Relaxed surfaces of N6Ti5 (P-4m2)

Miller indices refer to the conventional cell with roughly a = 4.2 Å, c = 27.0 Å. A slab's termination, or an adsorbate's site, needn't be the most stable one. Unless it was free, the lattice is the bulk crystal's, which may come from another functional.

A (001) slab (24 N and 20 Ti atoms), relaxed in r2SCAN with the first 30 atoms held:
44
Lattice="4.1702 0 0 0 4.1702 0 0 0 39.5256" pbc="T T F"
Ti 2.085 2.085 11.555
N 2.085 0 11.705
N 0 2.085 11.836
Ti 2.085 0 13.822
N 0 0 13.855
Ti 0 2.085 13.869
N 2.085 2.085 13.852
Ti 0 0 15.999
N 2.085 0 15.995
N 0 2.085 16.006
Ti 2.085 2.085 15.997
N 0 0 18.137
Ti 0 2.085 18.11
N 2.085 2.085 18.137
Ti 2.085 0 18.163
Ti 0 0 20.275
N 2.085 0 20.267
N 0 2.085 20.279
Ti 2.085 2.085 20.276
N 0 0 22.419
Ti 2.085 0 22.404
N 2.085 2.085 22.421
Ti 0 2.085 22.452
N 2.085 0 24.438
N 0 2.085 24.569
Ti 0 0 24.738
Ti 2.085 2.085 24.719
N 0 0 26.678
Ti 0 2.085 26.65
N 2.085 2.085 26.674
N 0 2.085 7.327
N 2.085 0 7.55
Ti 0 0 7.688
Ti 2.085 2.085 7.69
N 0 0 9.594
Ti 2.085 0 9.633
N 2.085 2.085 9.596
Ti 0 0 11.55
Ti 0 0 28.615
Ti 2.085 2.085 28.57
N 0 2.085 28.731
N 2.085 0 28.923
N 0 0 31.128
N 0 0 32.223

A (100) slab (72 N and 60 Ti atoms), relaxed in r2SCAN with the first 44 atoms held:
132
Lattice="4.1702 0 0 0 26.9789 0 0 0 25.1254" pbc="T T F"
Ti 0 0.026 11.52
N 2.085 0 11.52
N 0 2.131 11.52
Ti 2.085 2.14 11.52
Ti 0 4.268 11.52
N 2.085 4.285 11.52
N 0 6.301 11.52
Ti 2.085 6.582 11.52
N 2.085 8.537 11.52
Ti 2.085 10.434 11.52
N 0 10.787 11.52
N 0 16.389 11.52
Ti 2.085 16.545 11.52
N 2.085 18.442 11.52
Ti 0 18.466 11.52
Ti 2.085 20.397 11.52
N 0 20.547 11.52
Ti 0 22.664 11.52
N 2.085 22.694 11.52
N 0 24.837 11.52
Ti 2.085 24.839 11.52
N 0 0 13.605
Ti 0 2.138 13.605
N 2.085 2.142 13.605
N 0 4.282 13.605
Ti 2.085 4.315 13.605
N 2.085 6.432 13.605
Ti 0 6.601 13.605
N 0 8.541 13.605
Ti 2.085 8.513 13.605
Ti 0 10.483 13.605
N 2.085 10.59 13.605
N 0 12.94 13.605
N 0 14.039 13.605
N 2.085 16.192 13.605
Ti 0 16.496 13.605
N 0 18.438 13.605
Ti 0 20.378 13.605
N 2.085 20.678 13.605
N 0 22.697 13.605
Ti 2.085 22.711 13.605
Ti 0 24.841 13.605
N 2.085 24.848 13.605
Ti 2.085 26.953 13.605
N 2.085 18.548 7.195
N 0 24.834 7.24
N 2.085 26.957 7.246
N 0 2.086 7.258
N 2.085 4.184 7.286
N 0 6.192 7.339
N 0 20.63 7.315
N 2.085 22.718 7.276
Ti 2.085 2.092 7.424
Ti 0 4.27 7.424
Ti 2.085 6.566 7.388
N 2.085 8.451 7.38
N 0 16.515 7.404
Ti 0 22.7 7.439
Ti 2.085 24.849 7.41
Ti 0 26.959 7.415
Ti 2.085 10.302 7.451
N 0 10.72 7.502
Ti 0 18.559 7.515
Ti 2.085 20.58 7.483
Ti 2.085 16.661 7.555
Ti 0 2.105 9.44
N 2.085 2.124 9.401
N 0 4.254 9.396
Ti 2.085 4.282 9.426
N 2.085 6.4 9.389
Ti 0 6.565 9.432
Ti 0 10.443 9.424
N 2.085 10.525 9.404
N 0 14.064 9.437
N 2.085 16.28 9.428
N 0 18.488 9.419
N 2.085 20.674 9.418
N 0 22.703 9.414
Ti 0 24.839 9.435
N 2.085 24.862 9.4
N 0 26.964 9.394
Ti 2.085 26.955 9.435
N 0 8.482 9.474
Ti 2.085 8.453 9.482
N 0 12.965 9.464
Ti 0 16.52 9.467
Ti 0 20.498 9.464
Ti 2.085 22.769 9.453
Ti 0 18.525 15.63
N 2.085 18.503 15.648
Ti 0 0.019 15.69
N 2.085 0.012 15.732
N 0 2.115 15.726
Ti 2.085 2.142 15.69
Ti 0 4.211 15.673
N 2.085 4.275 15.712
N 0 6.306 15.714
Ti 2.085 6.469 15.668
N 2.085 8.482 15.717
Ti 2.085 10.396 15.669
N 0 10.718 15.723
N 0 16.458 15.7
Ti 2.085 16.578 15.667
Ti 2.085 20.428 15.696
N 0 20.575 15.739
Ti 0 22.695 15.703
N 2.085 22.719 15.732
N 0 24.852 15.725
Ti 2.085 24.868 15.687
Ti 2.085 8.418 17.642
Ti 0 10.357 17.586
N 2.085 16.197 17.565
Ti 0 16.629 17.64
Ti 2.085 0.02 17.71
Ti 0 2.125 17.715
Ti 2.085 4.268 17.688
Ti 0 6.403 17.655
N 2.085 10.434 17.699
N 0 18.496 17.736
Ti 0 20.378 17.742
Ti 2.085 22.7 17.704
Ti 0 24.883 17.702
N 0 4.259 17.849
N 2.085 6.339 17.814
N 2.085 20.774 17.791
N 0 22.792 17.839
N 0 0.018 17.879
N 2.085 2.139 17.888
N 2.085 24.889 17.867
N 0 8.42 17.973
N 0 12.439 18.485
N 0 13.489 18.812

A (101) slab (72 N and 60 Ti atoms), relaxed in r2SCAN with the first 54 atoms held:
132
Lattice="4.1702 0 0 0 27.2993 0 0 0 28.2986" pbc="T T F"
Ti 0 3.262 11.71
N 2.085 3.279 11.713
N 0 17.585 11.814
N 0 5.271 12.021
Ti 2.085 5.549 12.064
Ti 0 19.502 12.111
N 2.085 19.798 12.157
N 2.085 7.481 12.362
N 0 21.793 12.465
Ti 2.085 21.808 12.467
Ti 2.085 9.356 12.652
N 0 9.705 12.706
Ti 0 23.913 12.792
N 2.085 23.92 12.794
N 0 26.025 13.119
Ti 2.085 25.999 13.115
Ti 0 0.839 13.446
N 2.085 0.843 13.446
N 0 15.241 13.562
Ti 2.085 15.395 13.586
N 0 2.958 13.773
Ti 2.085 2.99 13.778
Ti 0 17.293 13.879
N 2.085 17.27 13.876
N 2.085 5.082 14.101
Ti 0 5.249 14.127
Ti 2.085 19.202 14.174
N 0 19.35 14.197
Ti 2.085 7.139 14.419
N 0 7.166 14.424
Ti 0 21.442 14.52
N 2.085 21.472 14.525
Ti 0 9.086 14.72
N 2.085 9.192 14.737
N 0 23.59 14.852
Ti 2.085 23.592 14.853
N 0 11.514 15.096
Ti 0 25.733 15.184
N 2.085 25.707 15.18
N 0 12.6 15.264
N 0 0.513 15.505
Ti 2.085 0.522 15.506
N 2.085 14.728 15.592
Ti 0 15.029 15.639
Ti 0 2.625 15.832
N 2.085 2.642 15.834
N 0 16.948 15.936
N 0 4.634 16.142
Ti 2.085 4.912 16.185
Ti 0 18.865 16.232
N 2.085 19.161 16.278
N 2.085 6.844 16.484
N 0 21.156 16.586
Ti 2.085 21.171 16.588
N 2.085 15.973 7.591
Ti 0 16.413 7.575
N 0 18.272 7.747
Ti 0 20.139 8.025
N 2.085 20.542 8.034
N 0 22.548 8.295
Ti 2.085 22.43 8.414
N 2.085 24.623 8.593
Ti 0 24.591 8.752
N 0 26.711 8.902
Ti 2.085 26.69 9.067
N 2.085 1.527 9.225
Ti 0 1.482 9.392
N 0 15.951 9.468
Ti 2.085 16.059 9.516
N 0 3.619 9.589
Ti 2.085 3.6 9.756
Ti 0 17.989 9.823
N 2.085 17.962 9.815
N 2.085 5.678 9.931
N 0 20.024 10.035
Ti 0 5.716 10.105
N 0 7.766 10.12
Ti 2.085 19.876 10.056
Ti 2.085 7.715 10.421
Ti 0 22.1 10.391
N 2.085 22.15 10.367
N 0 11.934 10.639
N 2.085 9.729 10.67
N 0 24.256 10.697
Ti 2.085 24.273 10.74
Ti 0 9.631 10.792
N 0 13.016 10.84
N 2.085 26.367 11.021
Ti 0 26.388 11.063
N 0 1.168 11.354
Ti 2.085 1.152 11.388
N 2.085 15.334 11.51
Ti 0 15.675 11.559
Ti 2.085 8.723 16.742
N 0 9.08 16.8
Ti 0 23.286 16.912
N 2.085 23.262 16.943
Ti 2.085 25.34 17.235
N 0 25.364 17.277
Ti 2.085 14.852 17.518
Ti 0 0.154 17.557
N 2.085 0.176 17.601
N 0 14.685 17.657
N 0 2.279 17.929
Ti 2.085 2.333 17.906
Ti 0 16.725 17.861
Ti 0 4.564 18.243
N 2.085 16.67 18.151
Ti 2.085 18.731 18.19
N 2.085 4.406 18.262
N 0 18.752 18.368
Ti 2.085 6.44 18.481
N 0 6.475 18.489
Ti 0 20.827 18.54
N 2.085 20.817 18.711
Ti 0 8.391 18.811
N 2.085 8.482 18.849
Ti 2.085 22.949 18.906
N 0 22.904 19.07
Ti 0 25.044 19.232
N 0 11.157 19.415
N 2.085 25.018 19.397
Ti 2.085 27.139 19.546
N 0 27.107 19.706
Ti 0 1.997 19.881
N 2.085 1.882 20.003
N 0 12.089 19.991
N 0 3.883 20.261
Ti 2.085 4.273 20.269
N 2.085 6.137 20.554
Ti 2.085 7.985 20.746
N 0 8.41 20.745

A (101) slab (72 N and 60 Ti atoms), relaxed in r2SCAN with the first 56 atoms held:
132
Lattice="4.1702 0 0 0 27.2993 0 0 0 28.2386" pbc="T T F"
N 0 2.958 11.683
Ti 2.085 2.99 11.688
Ti 0 17.293 11.789
N 2.085 17.27 11.785
N 2.085 5.082 12.011
Ti 0 5.249 12.037
Ti 2.085 19.202 12.084
N 0 19.35 12.106
Ti 2.085 7.139 12.329
N 0 7.166 12.333
Ti 0 21.442 12.43
N 2.085 21.472 12.434
Ti 0 9.086 12.63
N 2.085 9.192 12.646
N 0 23.59 12.762
Ti 2.085 23.592 12.762
N 0 11.514 13.005
Ti 0 25.733 13.093
N 2.085 25.707 13.089
N 0 12.6 13.173
N 0 0.513 13.414
Ti 2.085 0.522 13.416
N 2.085 14.728 13.502
Ti 0 15.029 13.548
Ti 0 2.625 13.741
N 2.085 2.642 13.744
N 0 16.948 13.845
N 0 4.634 14.051
Ti 2.085 4.912 14.094
Ti 0 18.865 14.141
N 2.085 19.161 14.187
N 2.085 6.844 14.393
N 0 21.156 14.495
Ti 2.085 21.171 14.498
Ti 2.085 8.719 14.683
N 0 9.068 14.737
Ti 0 23.276 14.823
N 2.085 23.283 14.824
N 0 25.388 15.15
Ti 2.085 25.362 15.146
Ti 0 0.202 15.476
N 2.085 0.206 15.477
N 0 14.604 15.592
Ti 2.085 14.758 15.616
N 0 2.321 15.804
Ti 2.085 2.353 15.809
N 2.085 16.633 15.906
Ti 0 16.656 15.91
N 2.085 4.445 16.132
Ti 0 4.612 16.158
Ti 2.085 18.565 16.205
N 0 18.713 16.228
N 0 6.529 16.454
Ti 2.085 6.502 16.45
Ti 0 20.805 16.551
N 2.085 20.835 16.556
N 0 15.987 7.439
N 2.085 18.035 7.537
Ti 2.085 16.114 7.615
Ti 0 17.995 7.855
N 0 20.077 7.962
Ti 2.085 20 8.123
N 2.085 22.151 8.247
Ti 0 22.103 8.403
N 0 12.278 8.519
N 0 24.249 8.535
Ti 2.085 24.239 8.704
N 0 13.294 8.931
N 2.085 26.353 8.866
Ti 0 26.332 9.034
N 0 1.142 9.207
Ti 2.085 1.122 9.372
N 2.085 15.451 9.404
Ti 0 15.681 9.482
N 2.085 3.211 9.567
Ti 0 3.274 9.724
N 0 17.635 9.725
N 0 5.19 9.929
Ti 2.085 5.562 10.034
N 2.085 19.801 10.049
Ti 0 19.615 10.068
N 2.085 7.441 10.288
N 0 21.809 10.354
Ti 2.085 21.867 10.402
Ti 2.085 9.269 10.655
Ti 0 23.92 10.703
N 2.085 23.942 10.671
N 0 9.671 10.763
N 0 26.026 10.989
Ti 2.085 26.003 11.024
N 2.085 0.844 11.325
Ti 0 0.814 11.359
N 0 15.233 11.49
Ti 2.085 15.396 11.555
Ti 0 8.445 16.687
N 2.085 8.563 16.752
N 0 22.95 16.913
Ti 2.085 22.979 16.88
Ti 0 25.089 17.215
N 2.085 25.066 17.249
N 0 10.943 17.311
N 2.085 14.106 17.425
Ti 2.085 27.173 17.534
N 0 12.002 17.604
Ti 0 14.465 17.554
N 0 27.151 17.567
Ti 0 1.927 17.834
N 2.085 1.983 17.884
N 0 16.328 17.94
N 0 3.991 18.191
Ti 2.085 4.166 18.174
Ti 0 18.196 18.207
N 2.085 18.598 18.311
N 2.085 6.149 18.52
Ti 2.085 20.516 18.515
N 0 20.586 18.668
Ti 2.085 8.052 18.764
N 0 8.341 18.861
Ti 0 22.671 18.867
N 2.085 22.65 19.032
Ti 2.085 24.758 19.204
N 0 24.739 19.373
Ti 0 26.851 19.534
N 2.085 26.84 19.702
Ti 2.085 1.688 19.836
N 0 1.637 19.99
Ti 0 3.787 20.119
N 2.085 3.707 20.285
Ti 2.085 5.779 20.404
Ti 0 7.679 20.637
N 0 5.749 20.716
N 2.085 7.799 20.798

A (201) slab (120 N and 100 Ti atoms), relaxed in r2SCAN with the first 90 atoms held:
220
Lattice="4.1702 0 0 0 54.1187 0 0 0 26.7568" pbc="T T F"
N 0 12.58 11.257
N 0 13.676 11.342
N 2.085 15.823 11.508
Ti 0 16.126 11.531
N 0 43.078 11.523
Ti 2.085 43.234 11.535
N 0 18.062 11.681
Ti 0 45.149 11.683
N 2.085 45.125 11.681
Ti 0 19.996 11.83
Ti 2.085 47.074 11.832
N 0 47.224 11.843
N 2.085 20.295 11.853
N 0 22.308 12.009
Ti 2.085 22.322 12.01
Ti 0 49.335 12.006
N 2.085 49.365 12.009
Ti 0 24.446 12.174
N 2.085 24.453 12.175
N 0 51.501 12.174
Ti 2.085 51.503 12.174
N 0 26.577 12.339
Ti 2.085 26.551 12.337
N 2.085 53.637 12.339
Ti 0 53.663 12.341
N 0 1.642 12.503
Ti 2.085 1.651 12.504
Ti 0 28.709 12.504
N 2.085 28.713 12.504
Ti 0 3.773 12.668
N 2.085 3.79 12.669
N 0 30.847 12.669
Ti 2.085 30.879 12.671
N 0 5.8 12.824
Ti 2.085 6.08 12.846
N 2.085 32.99 12.835
Ti 0 33.158 12.848
N 2.085 8.029 12.997
N 0 35.093 12.997
Ti 2.085 35.065 12.995
Ti 2.085 9.921 13.143
Ti 0 37.029 13.147
N 0 10.273 13.17
N 2.085 37.136 13.155
N 0 39.479 13.336
N 0 40.574 13.421
N 0 15.858 13.602
Ti 2.085 16.014 13.614
N 2.085 42.721 13.587
Ti 0 43.025 13.61
Ti 0 17.929 13.762
N 2.085 17.905 13.76
N 0 44.961 13.76
Ti 2.085 19.854 13.911
N 0 20.004 13.922
Ti 0 46.895 13.909
N 2.085 47.194 13.932
Ti 0 22.115 14.085
N 2.085 22.145 14.088
N 0 49.206 14.088
Ti 2.085 49.221 14.089
N 0 24.281 14.253
Ti 2.085 24.283 14.253
Ti 0 51.345 14.253
N 2.085 51.352 14.254
Ti 0 26.443 14.42
N 2.085 26.417 14.418
Ti 2.085 53.45 14.416
N 0 53.476 14.418
Ti 0 1.489 14.583
N 2.085 1.493 14.583
N 0 28.541 14.582
Ti 2.085 28.55 14.583
N 0 3.627 14.748
Ti 0 30.672 14.747
N 2.085 30.689 14.748
Ti 2.085 3.659 14.75
N 2.085 5.77 14.913
Ti 0 5.938 14.926
N 0 32.699 14.903
Ti 2.085 32.979 14.925
Ti 2.085 7.845 15.074
N 0 7.873 15.076
N 2.085 34.928 15.076
Ti 0 9.809 15.226
N 2.085 9.916 15.234
Ti 2.085 36.82 15.222
N 0 37.171 15.249
N 0 12.259 15.415
N 0 13.354 15.5
Ti 0 16.584 7.519
N 2.085 16.15 7.559
N 0 18.449 7.569
Ti 0 20.324 7.707
N 2.085 20.72 7.688
N 0 22.732 7.795
Ti 2.085 22.631 7.923
N 2.085 24.825 7.929
Ti 0 24.806 8.092
N 0 26.927 8.08
Ti 2.085 26.916 8.247
N 2.085 29.043 8.234
N 0 40.468 8.29
Ti 0 29.015 8.405
N 0 31.153 8.437
N 0 39.387 8.496
Ti 2.085 31.149 8.598
N 2.085 33.225 8.632
N 0 35.313 8.634
Ti 0 33.278 8.796
Ti 2.085 35.285 8.963
N 2.085 37.302 9.062
Ti 0 37.216 9.17
N 0 16.255 9.438
Ti 2.085 16.37 9.477
N 2.085 18.288 9.65
N 2.085 42.97 9.61
Ti 0 43.389 9.597
N 0 45.292 9.627
Ti 0 18.309 9.67
N 0 20.36 9.719
Ti 2.085 20.21 9.75
Ti 0 47.151 9.805
N 2.085 47.593 9.782
Ti 0 22.471 9.918
N 2.085 22.497 9.891
N 0 49.626 9.918
Ti 2.085 49.5 10.034
N 2.085 51.719 10.035
N 0 24.622 10.061
Ti 2.085 24.635 10.101
N 2.085 26.755 10.219
Ti 0 51.71 10.195
N 0 53.821 10.174
N 2.085 1.839 10.345
Ti 0 26.759 10.261
N 0 28.851 10.387
Ti 2.085 28.875 10.425
Ti 2.085 53.816 10.351
Ti 0 1.8 10.512
N 0 3.963 10.536
Ti 0 30.937 10.602
N 2.085 31.003 10.568
Ti 2.085 3.96 10.701
N 2.085 6.048 10.711
N 0 33.028 10.722
N 0 8.161 10.754
Ti 2.085 33.188 10.781
Ti 0 6.116 10.894
N 2.085 35.198 10.888
Ti 2.085 8.131 11.053
N 2.085 10.165 11.135
Ti 2.085 37.102 11.084
N 0 37.428 11.055
Ti 0 10.079 11.277
Ti 2.085 42.993 15.493
N 2.085 15.584 15.678
Ti 0 15.829 15.659
N 0 42.841 15.652
Ti 0 44.881 15.687
N 0 17.786 15.858
Ti 2.085 46.903 15.863
Ti 0 19.795 15.969
N 2.085 19.968 16.028
N 2.085 44.861 15.989
N 0 46.956 16.047
Ti 0 49.036 16.055
N 0 21.99 16.188
Ti 2.085 22.058 16.155
N 2.085 49.039 16.223
Ti 2.085 51.194 16.244
Ti 0 24.122 16.332
N 2.085 24.14 16.368
N 0 51.159 16.41
Ti 0 53.3 16.406
N 0 26.238 16.537
Ti 2.085 26.228 16.495
Ti 2.085 1.285 16.562
N 2.085 53.293 16.583
N 0 1.276 16.722
Ti 0 3.491 16.722
Ti 0 28.353 16.654
N 2.085 28.37 16.695
N 2.085 3.371 16.84
Ti 2.085 30.528 16.837
Ti 2.085 5.818 16.945
N 0 30.492 16.863
N 0 5.396 16.973
N 2.085 32.63 17.036
Ti 0 32.792 17.006
N 2.085 7.677 17.129
N 0 34.712 17.11
Ti 2.085 34.679 17.1
Ti 2.085 9.561 17.172
N 0 9.967 17.183
Ti 0 36.651 17.304
N 2.085 36.74 17.333
Ti 2.085 15.822 17.575
N 0 15.664 17.715
N 0 39.332 17.668
Ti 0 17.711 17.763
Ti 2.085 19.724 17.95
N 2.085 17.675 18.08
N 0 19.76 18.121
N 0 40.332 18.116
Ti 0 21.834 18.157
N 2.085 21.84 18.32
Ti 2.085 23.975 18.351
N 0 23.946 18.52
Ti 0 26.08 18.51
N 2.085 26.063 18.677
Ti 2.085 28.185 18.663
N 0 28.166 18.828
Ti 0 30.355 18.831
N 2.085 30.259 18.962
Ti 2.085 32.644 19.045
N 0 32.265 19.066
N 2.085 34.522 19.194
N 0 36.794 19.236
Ti 2.085 36.375 19.262
